Relaxed structures: Fm-3m Ag(110) on R-3m BaSiF6(11-20)

5 cells of Ag(110) on 2 of BaSiF6(11-20), with [1-11] along [0001]; the film is strained by −1.2% and −1.9% in the plane and +1.7% along its normal. The learned potential PET-MAD placed the film on the substrate, for up to three pairs of terminations. DFT then relaxed up to 6 Å on each side of the interface, with the rest of the substrate held and the rest of the film rigid, and the same atoms of each slab alone.

The interface (Ag40Ba12F72Si12), relaxed in r2SCAN+rVV10:
136
Lattice="3.3983 6.0493 0 -6.0463 6.0493 0 0 0 46.08" pbc="T T F"
F -4.737 5.421 6.696
F -0.015 5.421 6.696
F -2.638 6.674 6.692
F 2.085 6.674 6.692
F -2.895 4.521 7.849
F 1.827 4.521 7.849
Si -3.684 6.047 7.824
Si 1.039 6.047 7.824
F -4.472 7.573 7.852
F 0.25 7.573 7.852
Ba -0.66 3.023 7.973
Ba -1.984 9.073 7.973
F -4.729 5.48 9.064
F -0.006 5.48 9.064
F -2.631 6.616 9.058
F 2.092 6.616 9.058
F 0.616 2.49 10.319
F -1.941 3.558 10.319
F -0.708 8.54 10.319
F -3.265 9.608 10.319
Si -3.023 3.024 11.515
Si 1.7 3.024 11.515
F -3.724 4.563 11.504
F 0.998 4.563 11.504
Ba -6.045 6.048 11.459
Ba -1.323 6.048 11.459
F -3.644 7.536 11.505
F 1.078 7.536 11.505
F 0.612 2.489 12.694
F -1.936 3.56 12.694
F -0.712 8.538 12.694
F -3.26 9.61 12.694
F -4.773 5.514 13.884
F -0.05 5.514 13.884
F -2.598 6.585 13.884
F 2.124 6.585 13.884
Ba -0.662 3.025 15.072
F -2.979 4.506 15.072
F 1.743 4.506 15.072
Si -3.685 6.049 15.072
Si 1.037 6.049 15.072
F -4.391 7.592 15.072
F 0.331 7.592 15.072
Ba -1.986 9.074 15.072
F -4.773 5.514 16.259
F -0.05 5.514 16.259
F -2.598 6.585 16.259
F 2.124 6.585 16.259
F 0.612 2.489 17.45
F -1.936 3.56 17.45
F -0.712 8.538 17.45
F -3.26 9.61 17.45
Ba 0 0 18.637
Si -3.023 3.025 18.637
Si 1.699 3.025 18.637
F -3.729 4.568 18.637
F 0.993 4.568 18.637
Ba -1.324 6.049 18.637
F -3.641 7.531 18.637
F 1.081 7.531 18.637
F 0.612 2.489 19.825
F -1.936 3.56 19.825
F -0.712 8.538 19.825
F -3.26 9.61 19.825
F -4.773 5.514 21.015
F -0.05 5.514 21.015
F -2.598 6.585 21.015
F 2.124 6.585 21.015
Ba -0.668 3.026 22.213
F -2.981 4.513 22.194
F 1.74 4.513 22.196
Si 1.038 6.048 22.195
Si -3.686 6.05 22.196
F -4.388 7.587 22.194
F 0.332 7.585 22.198
Ba -1.983 9.074 22.213
F -4.761 5.516 23.393
F -0.045 5.517 23.384
F -2.599 6.58 23.384
F 2.126 6.57 23.385
F 0.63 2.47 24.57
F -1.979 3.603 24.597
F -0.685 8.532 24.615
F -3.284 9.631 24.576
Si -3.017 3.042 25.824
Si 1.691 3.029 25.773
F -3.775 4.58 25.827
F 0.942 4.564 25.797
Ba 3.394 6.048 25.768
Ba -1.316 6.068 25.758
F -3.597 7.545 25.777
F 1.135 7.555 25.805
F 0.627 2.45 26.929
F -1.927 3.631 26.946
F -3.279 9.648 26.928
F -0.671 8.499 26.985
Ag -0.395 1.345 29.312
Ag -2.087 4.998 29.298
Ag 0.469 6.189 29.276
Ag -3.842 8.592 29.298
Ag -1.257 9.829 29.263
Ag 2.624 4.977 30.631
Ag -4.258 6.183 30.622
Ag -1.683 7.401 30.641
Ag -2.52 2.567 30.673
Ag 0.052 3.777 30.664
Ag -3.841 8.609 32.142
Ag -1.274 9.823 32.14
Ag -0.359 1.351 32.168
Ag -2.104 4.987 32.17
Ag 0.469 6.193 32.171
Ag -2.519 2.567 33.623
Ag 0.054 3.77 33.622
Ag 2.623 4.976 33.607
Ag -4.256 6.193 33.608
Ag -1.69 7.412 33.612
Ag -0.364 1.355 35.103
Ag -2.102 4.984 35.103
Ag 0.466 6.194 35.103
Ag -3.841 8.614 35.103
Ag -1.273 9.824 35.103
Ag -2.514 2.566 36.556
Ag 0.054 3.776 36.556
Ag 2.623 4.986 36.556
Ag -4.253 6.196 36.556
Ag -1.685 7.405 36.556
Ag -0.364 1.356 38.065
Ag -2.103 4.985 38.065
Ag 0.466 6.195 38.065
Ag -3.842 8.615 38.065
Ag -1.273 9.825 38.065
Ag -2.519 2.565 39.428
Ag 0.049 3.775 39.428
Ag 2.618 4.985 39.428
Ag -4.258 6.195 39.428
Ag -1.69 7.405 39.428

The strained slab of Fm-3m Ag(110) alone (Ag40), relaxed in r2SCAN+rVV10:
40
Lattice="3.3983 6.0493 0 -6.0463 6.0493 0 0 0 24" pbc="T T F"
Ag -0.377 1.394 6.935
Ag -2.11 5.016 6.936
Ag 0.457 6.225 6.936
Ag -3.858 8.664 6.936
Ag -1.286 9.864 6.937
Ag -2.53 2.598 8.298
Ag 0.038 3.81 8.315
Ag 2.61 5.025 8.309
Ag -4.267 6.235 8.297
Ag -1.702 7.438 8.298
Ag -0.375 1.391 9.819
Ag -2.115 5.021 9.817
Ag 0.454 6.231 9.819
Ag -3.852 8.648 9.817
Ag -1.282 9.858 9.813
Ag -2.528 2.6 11.267
Ag 0.041 3.809 11.27
Ag 2.611 5.019 11.267
Ag -4.268 6.229 11.266
Ag -1.698 7.439 11.266
Ag -0.376 1.388 12.74
Ag -2.115 5.017 12.74
Ag 0.454 6.227 12.74
Ag -3.853 8.647 12.74
Ag -1.285 9.857 12.74
Ag -2.526 2.599 14.193
Ag 0.042 3.809 14.193
Ag 2.611 5.019 14.193
Ag -4.265 6.229 14.193
Ag -1.697 7.438 14.193
Ag -0.376 1.389 15.702
Ag -2.115 5.018 15.702
Ag 0.454 6.228 15.702
Ag -3.854 8.648 15.702
Ag -1.285 9.858 15.702
Ag -2.531 2.598 17.065
Ag 0.037 3.808 17.065
Ag 2.606 5.018 17.065
Ag -4.27 6.228 17.065
Ag -1.702 7.438 17.065
